Relaxed surfaces of Ca2NBr (R-3m)

Miller indices refer to the conventional cell with roughly a = 3.7 Å, c = 20.4 Å. A slab's termination, or an adsorbate's site, needn't be the most stable one. Unless it was free, the lattice is the bulk crystal's, which may come from another functional.

A (0001) slab (4 Br, 8 Ca and 4 N atoms), relaxed in r2SCAN+rVV10:
16
Lattice="3.6867 0 0 0 6.3856 0 0 0 28.6606" pbc="T T F"
Br 0 0.08 7.647
Ca 1.843 5.401 9.654
Ca 0 2.063 9.755
N 0 4.243 10.879
N 1.843 1.075 10.964
Ca 1.843 3.217 12.106
Ca 0 6.366 12.151
Br 0 2.136 14.328
Br 1.843 5.314 14.333
Ca 1.843 1.084 16.51
Ca 0 4.233 16.555
N 0 6.374 17.696
N 1.843 3.207 17.782
Ca 1.843 5.387 18.906
Ca 0 2.049 19.006
Br 1.843 0.984 21.013

A (0001) slab (2 Br, 4 Ca and 2 N atoms), relaxed in r2SCAN+rVV10 with the first 3 atoms held:
8
Lattice="3.6867 0 0 -1.8434 3.1928 0 0 0 26.4613" pbc="T T F"
N 1.843 1.064 10.92
Ca 0 0 12.131
Br 0 2.129 14.33
Br 0 0 7.611
Ca 0 2.129 9.48
Ca 1.843 1.064 16.431
N 0 0 17.73
Ca 0 2.129 18.867

A (10-14) slab (6 Br, 12 Ca and 6 N atoms), relaxed in r2SCAN+rVV10:
24
Lattice="3.6867 0 0 0 8.0398 0 0 0 29.0858" pbc="T T F"
Br 1.843 2.257 7.458
Ca 0 4.81 7.629
N 1.843 6.247 7.983
Ca 0 7.878 8.047
Ca 1.843 6.443 10.294
N 0 0.021 10.486
Br 0 3.97 10.457
Ca 1.843 1.589 10.702
Ca 0 0.123 12.919
N 1.843 1.699 13.183
Br 1.843 5.705 13.204
Ca 0 3.28 13.449
Ca 1.843 1.792 15.636
N 0 3.373 15.903
Br 0 7.407 15.882
Ca 1.843 4.949 16.166
Ca 0 3.482 18.383
Br 1.843 1.101 18.629
N 1.843 5.05 18.6
Ca 0 6.669 18.792
Ca 1.843 5.233 21.039
N 0 6.864 21.103
Ca 1.843 0.262 21.457
Br 0 2.815 21.628

A (10-17) slab (14 Br, 28 Ca and 14 N atoms), relaxed in r2SCAN+rVV10:
56
Lattice="7.3734 0 0 -1.8434 10.1003 0 0 0 30.1116" pbc="T T F"
Br 0.001 6.497 7.329
Ca 1.775 4.503 8.482
Ca 5.6 4.504 8.482
N 3.686 2.995 8.817
Ca 1.848 1.472 8.896
Ca 5.526 1.478 8.907
N 0.002 2.935 8.899
Br 1.864 9.195 9.453
Br 5.508 9.191 9.453
Ca -0.001 6.991 10.451
Ca 3.688 7.02 10.581
N 1.848 5.416 10.746
N 5.526 5.415 10.747
Ca 3.687 3.823 10.993
Ca 0.001 3.796 11.051
Br 1.851 1.484 11.848
Br 5.524 1.49 11.858
Ca 1.838 9.353 12.69
Ca 5.536 9.356 12.685
N 0 7.764 12.864
N 3.688 7.761 12.87
Ca 1.829 6.173 13.048
Ca 5.545 6.173 13.053
Br 0.001 3.874 14.02
Br 3.686 3.877 14.004
Ca 1.846 1.593 14.905
Ca 5.527 1.592 14.904
N 0.001 0.002 15.053
N 1.843 10.098 15.058
Ca -0.003 8.507 15.206
Ca 3.69 8.508 15.207
Br 1.842 6.226 16.091
Br 5.531 6.223 16.108
Ca 0.014 3.928 17.064
Ca 3.672 3.927 17.059
N 1.844 2.337 17.247
N 5.529 2.339 17.242
Ca 0.005 0.747 17.422
Ca 3.681 0.744 17.427
Br -0.007 8.616 18.263
Br 3.693 8.61 18.253
Ca 1.842 6.304 19.061
Ca 5.53 6.277 19.118
N -0.005 4.684 19.365
N 3.69 4.686 19.365
Ca 5.528 3.08 19.531
Ca 1.844 3.109 19.661
Br -0.021 0.905 20.658
Br 3.709 0.909 20.659
N 1.841 7.166 21.213
Ca -0.004 8.629 21.216
Ca 3.69 8.622 21.204
N 5.531 7.105 21.295
Ca 0.068 5.597 21.63
Ca 3.617 5.596 21.63
Br 1.842 3.603 22.783

A (1 0 -1 10) slab (7 Br, 14 Ca and 7 N atoms), relaxed in r2SCAN+rVV10:
28
Lattice="3.6867 0 0 0 12.6405 0 0 0 26.2466" pbc="T T F"
Ca 0 7.92 7.695
Br 0 12.401 7.827
N 1.843 6.492 8.19
Ca 0 4.979 8.514
Ca 1.843 10.753 9.27
Br 1.843 2.805 9.518
N 0 9.118 9.721
Ca 1.843 7.64 10.263
Ca 0 0.759 10.871
Br 0 5.489 11.42
N 1.843 11.847 11.416
Ca 0 10.338 11.867
Ca 1.843 3.409 12.679
N 0 1.888 13.123
Br 1.843 8.208 13.123
Ca 1.843 0.366 13.567
Ca 0 6.078 14.38
N 1.843 4.569 14.831
Br 0 10.927 14.827
Ca 0 3.017 15.376
Ca 1.843 8.776 15.984
N 0 7.298 16.526
Br 1.843 0.971 16.728
Ca 1.843 5.663 16.977
Ca 0 11.437 17.732
N 1.843 9.924 18.057
Br 0 4.015 18.42
Ca 0 8.496 18.551
